Relaxed structures from a DFT study of NbCl5 adsorbed on Ir(111), with a quarter layer of O in fcc hollows (2×2)

They can include metastable forms and reference structures, such as a clean host or a free molecule. Learned potentials proposed many of the starting structures, and made any amorphous part.

A slab (Cl5Ir64NbO4), relaxed in r2SCAN+rVV10 with the first 32 atoms held:
74
Lattice="10.8437 0 0 -5.4218 9.3909 0 0 0 29" pbc="T T F"
Ir 0 1.565 5
Ir 2.711 1.565 5
Ir 5.422 1.565 5
Ir 8.133 1.565 5
Ir -1.355 3.913 5
Ir 1.355 3.913 5
Ir 4.066 3.913 5
Ir 6.777 3.913 5
Ir -2.711 6.261 5
Ir 0 6.261 5
Ir 2.711 6.261 5
Ir 5.422 6.261 5
Ir -4.066 8.608 5
Ir -1.355 8.608 5
Ir 1.355 8.608 5
Ir 4.066 8.608 5
Ir 1.355 0.783 7.213
Ir 4.066 0.783 7.213
Ir 6.777 0.783 7.213
Ir 9.488 0.783 7.213
Ir 0 3.13 7.213
Ir 2.711 3.13 7.213
Ir 5.422 3.13 7.213
Ir 8.133 3.13 7.213
Ir -1.355 5.478 7.213
Ir 1.355 5.478 7.213
Ir 4.066 5.478 7.213
Ir 6.777 5.478 7.213
Ir -2.711 7.826 7.213
Ir 0 7.826 7.213
Ir 2.711 7.826 7.213
Ir 5.422 7.826 7.213
Ir 8.134 0 9.376
Ir 1.354 2.339 9.397
Ir 6.783 2.347 9.399
Ir -1.355 2.352 9.399
Ir 4.071 2.366 9.413
Ir -2.699 4.69 9.399
Ir -0.012 4.694 9.425
Ir 2.711 4.693 9.378
Ir 5.421 4.688 9.387
Ir -4.064 7.044 9.368
Ir -1.348 7.042 9.421
Ir 1.373 7.038 9.426
Ir 4.075 7.046 9.409
Ir -5.415 9.39 9.37
Ir -2.704 9.388 9.367
Ir 0.009 9.387 9.381
Ir 1.342 3.861 11.529
Ir 0.048 1.557 11.622
Ir 2.668 1.57 11.623
Ir 5.47 1.587 11.636
Ir 8.071 1.585 11.629
Ir -1.342 3.919 11.639
Ir 4.027 3.924 11.597
Ir 6.764 3.854 11.626
Ir -2.696 6.307 11.611
Ir 0.003 6.279 11.597
Ir 2.726 6.273 11.582
Ir 5.439 6.317 11.585
Ir -4.058 8.616 11.559
Ir -1.369 8.586 11.615
Ir 1.368 8.598 11.557
Ir 4.087 8.583 11.62
O 4.077 0.789 12.872
O 9.473 0.792 12.864
O 6.774 5.457 12.86
Cl 3.311 5.07 13.628
O 0.078 6.283 13.633
Cl -1.44 3.794 14.031
Nb -0.481 5.94 15.26
Cl -2.677 6.458 15.618
Cl 0.41 7.756 16.335
Cl 0.689 4.352 16.429

A slab (Cl5Ir64NbO4), relaxed in r2SCAN+rVV10 with the first 32 atoms held:
74
Lattice="10.8437 0 0 -5.4218 9.3909 0 0 0 29" pbc="T T F"
Ir 0 1.565 5
Ir 2.711 1.565 5
Ir 5.422 1.565 5
Ir 8.133 1.565 5
Ir -1.355 3.913 5
Ir 1.355 3.913 5
Ir 4.066 3.913 5
Ir 6.777 3.913 5
Ir -2.711 6.261 5
Ir 0 6.261 5
Ir 2.711 6.261 5
Ir 5.422 6.261 5
Ir -4.066 8.608 5
Ir -1.355 8.608 5
Ir 1.355 8.608 5
Ir 4.066 8.608 5
Ir 1.355 0.783 7.213
Ir 4.066 0.783 7.213
Ir 6.777 0.783 7.213
Ir 9.488 0.783 7.213
Ir 0 3.13 7.213
Ir 2.711 3.13 7.213
Ir 5.422 3.13 7.213
Ir 8.133 3.13 7.213
Ir -1.355 5.478 7.213
Ir 1.355 5.478 7.213
Ir 4.066 5.478 7.213
Ir 6.777 5.478 7.213
Ir -2.711 7.826 7.213
Ir 0 7.826 7.213
Ir 2.711 7.826 7.213
Ir 5.422 7.826 7.213
Ir 1.357 2.348 9.411
Ir 6.776 2.344 9.385
Ir -1.353 2.353 9.4
Ir 4.062 2.359 9.397
Ir -2.692 4.684 9.395
Ir 2.712 4.689 9.425
Ir 5.419 4.687 9.38
Ir -4.064 7.043 9.367
Ir -1.344 7.032 9.413
Ir 1.361 7.039 9.38
Ir 4.09 7.044 9.392
Ir -2.714 9.385 9.36
Ir 0.01 9.382 9.367
Ir 2.721 9.386 9.401
Ir 5.407 9.384 9.409
Ir -0.008 4.685 9.46
Ir 1.359 8.586 11.541
Ir 0.077 1.549 11.608
Ir 2.679 1.532 11.6
Ir 5.466 1.564 11.62
Ir 8.029 1.596 11.621
Ir 1.345 3.845 11.605
Ir 6.768 3.843 11.602
Ir -1.363 3.904 11.627
Ir -2.689 6.306 11.613
Ir -0.014 6.299 11.605
Ir 2.712 6.264 11.55
Ir 5.439 6.258 11.569
Ir -4.056 8.591 11.562
Ir -1.38 8.581 11.596
Ir 4.071 3.9 11.667
Ir 4.085 8.469 11.786
O 9.467 0.858 12.778
O 6.796 5.449 12.847
O 4.081 0.776 12.873
O 1.38 3.848 13.672
Cl -1.594 3.795 13.906
Nb 2.369 5.303 13.953
Cl 0.256 6.679 13.978
Cl 4.378 3.926 14.065
Cl 3.899 7.667 14.054
Cl 2.437 5.678 16.243

A slab (Cl5Ir64NbO4), relaxed in rev-vdW-DF2 with the first 32 atoms held:
74
Lattice="10.9141 0 0 -5.4571 9.4519 0 0 0 29.1885" pbc="T T F"
Ir 0 1.575 5.033
Ir 2.729 1.575 5.033
Ir 5.457 1.575 5.033
Ir 8.186 1.575 5.033
Ir -1.364 3.938 5.033
Ir 1.364 3.938 5.033
Ir 4.092 3.938 5.033
Ir 6.821 3.938 5.033
Ir -2.729 6.302 5.033
Ir 0 6.302 5.033
Ir 2.729 6.302 5.033
Ir 5.457 6.302 5.033
Ir -4.092 8.664 5.033
Ir -1.364 8.664 5.033
Ir 1.364 8.664 5.033
Ir 4.092 8.664 5.033
Ir 1.364 0.788 7.26
Ir 4.092 0.788 7.26
Ir 6.821 0.788 7.26
Ir 9.55 0.788 7.26
Ir 0 3.15 7.26
Ir 2.729 3.15 7.26
Ir 5.457 3.15 7.26
Ir 8.186 3.15 7.26
Ir -1.364 5.514 7.26
Ir 1.364 5.514 7.26
Ir 4.092 5.514 7.26
Ir 6.821 5.514 7.26
Ir -2.729 7.877 7.26
Ir 0 7.877 7.26
Ir 2.729 7.877 7.26
Ir 5.457 7.877 7.26
Ir 0.009 0.004 9.431
Ir 4.093 2.365 9.442
Ir 5.461 4.721 9.438
Ir -4.083 7.085 9.439
Ir 0.005 9.447 9.438
Ir -2.726 9.451 9.435
Ir 2.731 9.45 9.438
Ir -1.36 2.375 9.464
Ir 1.362 2.366 9.485
Ir 6.826 2.362 9.462
Ir -2.713 4.72 9.46
Ir -0.005 4.724 9.518
Ir 2.717 4.715 9.458
Ir -1.362 7.083 9.486
Ir 1.358 7.085 9.457
Ir 4.106 7.092 9.46
Ir 4.078 3.957 11.626
Ir 2.771 6.323 11.612
Ir 1.379 8.648 11.623
Ir -4.092 8.661 11.634
Ir 0.038 1.546 11.676
Ir 2.706 1.575 11.69
Ir 5.498 1.599 11.706
Ir 8.122 1.589 11.699
Ir -1.363 3.931 11.709
Ir 1.386 3.925 11.679
Ir 6.797 3.877 11.696
Ir -2.72 6.344 11.685
Ir 0.009 6.337 11.681
Ir 5.42 6.332 11.704
Ir -1.382 8.647 11.677
Ir 4.109 8.621 11.702
O 9.53 0.785 12.949
O 6.811 5.495 12.942
O 4.112 0.796 12.962
O 1.403 3.942 13.658
Cl 0.206 6.664 14.043
Cl -1.532 3.852 14.078
Nb 0.758 4.337 15.309
Cl 0.83 2.239 16.206
Cl 2.643 5.322 16.159
Cl -0.757 5.273 16.839

A slab (Cl5Ir64NbO4), relaxed in vdW-DF2 with the first 32 atoms held:
74
Lattice="11.2731 0 0 -5.6365 9.7628 0 0 0 30.1484" pbc="T T F"
Ir 0 1.627 5.198
Ir 2.818 1.627 5.198
Ir 5.637 1.627 5.198
Ir 8.455 1.627 5.198
Ir -1.409 4.068 5.198
Ir 1.409 4.068 5.198
Ir 4.227 4.068 5.198
Ir 7.045 4.068 5.198
Ir -2.818 6.509 5.198
Ir 0 6.509 5.198
Ir 2.818 6.509 5.198
Ir 5.637 6.509 5.198
Ir -4.227 8.949 5.198
Ir -1.409 8.949 5.198
Ir 1.409 8.949 5.198
Ir 4.227 8.949 5.198
Ir 1.409 0.814 7.499
Ir 4.227 0.814 7.499
Ir 7.045 0.814 7.499
Ir 9.864 0.814 7.499
Ir 0 3.254 7.499
Ir 2.818 3.254 7.499
Ir 5.637 3.254 7.499
Ir 8.455 3.254 7.499
Ir -1.409 5.695 7.499
Ir 1.409 5.695 7.499
Ir 4.227 5.695 7.499
Ir 7.045 5.695 7.499
Ir -2.818 8.136 7.499
Ir 0 8.136 7.499
Ir 2.818 8.136 7.499
Ir 5.637 8.136 7.499
Ir 0.011 0.007 9.733
Ir 2.819 -0.001 9.734
Ir 8.457 0.002 9.738
Ir 4.225 2.442 9.741
Ir 5.641 4.877 9.739
Ir -4.215 7.315 9.743
Ir 0.005 9.757 9.735
Ir 1.402 2.448 9.792
Ir 7.046 2.442 9.767
Ir -1.407 2.453 9.772
Ir -2.801 4.874 9.768
Ir -0.013 4.88 9.835
Ir 2.804 4.867 9.757
Ir -1.409 7.316 9.789
Ir 1.398 7.318 9.755
Ir 4.244 7.33 9.763
Ir 4.208 4.091 11.995
Ir 2.861 6.533 11.982
Ir -4.229 8.94 12.008
Ir 1.429 8.93 11.989
Ir 0.093 1.613 12.076
Ir 2.751 1.645 12.092
Ir 5.696 1.662 12.115
Ir 8.328 1.663 12.104
Ir 7.009 3.945 12.103
Ir -1.41 4.056 12.094
Ir 1.432 4.052 12.063
Ir -2.753 6.59 12.089
Ir 0.008 6.56 12.073
Ir 5.536 6.567 12.112
Ir 4.237 8.848 12.108
Ir -1.432 8.895 12.077
O 9.832 0.817 13.249
O 7.038 5.676 13.23
O 4.237 0.822 13.305
O 1.448 4.096 14.103
Cl 0.22 6.874 14.534
Cl -1.573 3.946 14.552
Nb 0.83 4.463 15.791
Cl 2.77 5.427 16.644
Cl 0.92 2.309 16.66
Cl -0.682 5.383 17.396

A slab (Cl5Ir64NbO4), relaxed in rev-vdW-DF2 with the first 32 atoms held:
74
Lattice="10.9141 0 0 -5.4571 9.4519 0 0 0 29.1885" pbc="T T F"
Ir 0 1.575 5.033
Ir 2.729 1.575 5.033
Ir 5.457 1.575 5.033
Ir 8.186 1.575 5.033
Ir -1.364 3.938 5.033
Ir 1.364 3.938 5.033
Ir 4.092 3.938 5.033
Ir 6.821 3.938 5.033
Ir -2.729 6.302 5.033
Ir 0 6.302 5.033
Ir 2.729 6.302 5.033
Ir 5.457 6.302 5.033
Ir -4.092 8.664 5.033
Ir -1.364 8.664 5.033
Ir 1.364 8.664 5.033
Ir 4.092 8.664 5.033
Ir 1.364 0.788 7.26
Ir 4.092 0.788 7.26
Ir 6.821 0.788 7.26
Ir 9.55 0.788 7.26
Ir 0 3.15 7.26
Ir 2.729 3.15 7.26
Ir 5.457 3.15 7.26
Ir 8.186 3.15 7.26
Ir -1.364 5.514 7.26
Ir 1.364 5.514 7.26
Ir 4.092 5.514 7.26
Ir 6.821 5.514 7.26
Ir -2.729 7.877 7.26
Ir 0 7.877 7.26
Ir 2.729 7.877 7.26
Ir 5.457 7.877 7.26
Ir 5.453 4.717 9.443
Ir -4.09 7.089 9.428
Ir 1.367 7.085 9.44
Ir -2.732 9.447 9.422
Ir 0.008 9.445 9.429
Ir -1.362 2.37 9.461
Ir 1.365 2.364 9.476
Ir 4.088 2.376 9.459
Ir 6.82 2.36 9.45
Ir -2.711 4.715 9.457
Ir -0.009 4.717 9.522
Ir 2.728 4.72 9.485
Ir -1.354 7.079 9.476
Ir 4.117 7.091 9.455
Ir 2.739 9.446 9.461
Ir 5.441 9.445 9.468
Ir 2.727 6.308 11.622
Ir 5.475 6.301 11.641
Ir -4.082 8.648 11.635
Ir 1.367 8.644 11.614
Ir 2.697 1.541 11.672
Ir 0.068 1.555 11.679
Ir 5.501 1.575 11.693
Ir 8.089 1.602 11.695
Ir -1.372 3.931 11.703
Ir 1.354 3.872 11.683
Ir 4.097 3.929 11.743
Ir 6.812 3.873 11.674
Ir -2.71 6.346 11.685
Ir -0.012 6.34 11.68
Ir -1.387 8.64 11.669
Ir 4.109 8.534 11.858
O 9.53 0.867 12.881
O 6.84 5.485 12.937
O 4.109 0.783 12.96
O 1.391 3.863 13.759
Cl -1.595 3.833 13.993
Nb 2.4 5.322 14.032
Cl 0.287 6.714 14.06
Cl 3.912 7.694 14.134
Cl 4.417 3.955 14.155
Cl 2.461 5.701 16.328

A slab (Cl5Ir64NbO4), relaxed in vdW-DF2 with the first 32 atoms held:
74
Lattice="11.2731 0 0 -5.6365 9.7628 0 0 0 30.1484" pbc="T T F"
Ir 0 1.627 5.198
Ir 2.818 1.627 5.198
Ir 5.637 1.627 5.198
Ir 8.455 1.627 5.198
Ir -1.409 4.068 5.198
Ir 1.409 4.068 5.198
Ir 4.227 4.068 5.198
Ir 7.045 4.068 5.198
Ir -2.818 6.509 5.198
Ir 0 6.509 5.198
Ir 2.818 6.509 5.198
Ir 5.637 6.509 5.198
Ir -4.227 8.949 5.198
Ir -1.409 8.949 5.198
Ir 1.409 8.949 5.198
Ir 4.227 8.949 5.198
Ir 1.409 0.814 7.499
Ir 4.227 0.814 7.499
Ir 7.045 0.814 7.499
Ir 9.864 0.814 7.499
Ir 0 3.254 7.499
Ir 2.818 3.254 7.499
Ir 5.637 3.254 7.499
Ir 8.455 3.254 7.499
Ir -1.409 5.695 7.499
Ir 1.409 5.695 7.499
Ir 4.227 5.695 7.499
Ir 7.045 5.695 7.499
Ir -2.818 8.136 7.499
Ir 0 8.136 7.499
Ir 2.818 8.136 7.499
Ir 5.637 8.136 7.499
Ir 5.636 4.877 9.739
Ir -4.227 7.323 9.728
Ir 1.415 7.318 9.74
Ir -2.824 9.761 9.72
Ir 0.011 9.754 9.725
Ir -1.409 2.449 9.771
Ir 1.407 2.446 9.786
Ir 7.04 2.439 9.752
Ir 4.221 2.456 9.762
Ir -2.795 4.869 9.765
Ir -0.014 4.875 9.833
Ir 2.815 4.88 9.791
Ir -1.403 7.316 9.777
Ir 4.249 7.326 9.76
Ir 2.83 9.757 9.76
Ir 5.615 9.757 9.784
Ir 2.82 6.492 12.05
Ir 5.611 6.524 12.023
Ir -4.222 8.93 12.01
Ir 1.424 8.925 11.979
Ir 0.133 1.632 12.077
Ir 2.764 1.606 12.068
Ir 5.702 1.637 12.098
Ir 8.309 1.667 12.078
Ir 7.033 3.939 12.077
Ir 1.417 4.001 12.059
Ir -1.412 4.063 12.091
Ir 4.241 4.051 12.085
Ir -2.752 6.594 12.087
Ir -0.02 6.573 12.055
Ir -1.438 8.9 12.066
Ir 4.243 8.745 12.279
O 9.844 0.883 13.154
O 7.069 5.657 13.231
O 4.244 0.808 13.317
O 1.472 4.12 14.21
Cl -1.63 3.955 14.446
Cl 4.508 4.239 14.624
Nb 2.405 5.619 14.587
Cl 0.262 6.989 14.581
Cl 3.983 8.049 14.69
Cl 2.502 5.925 16.923
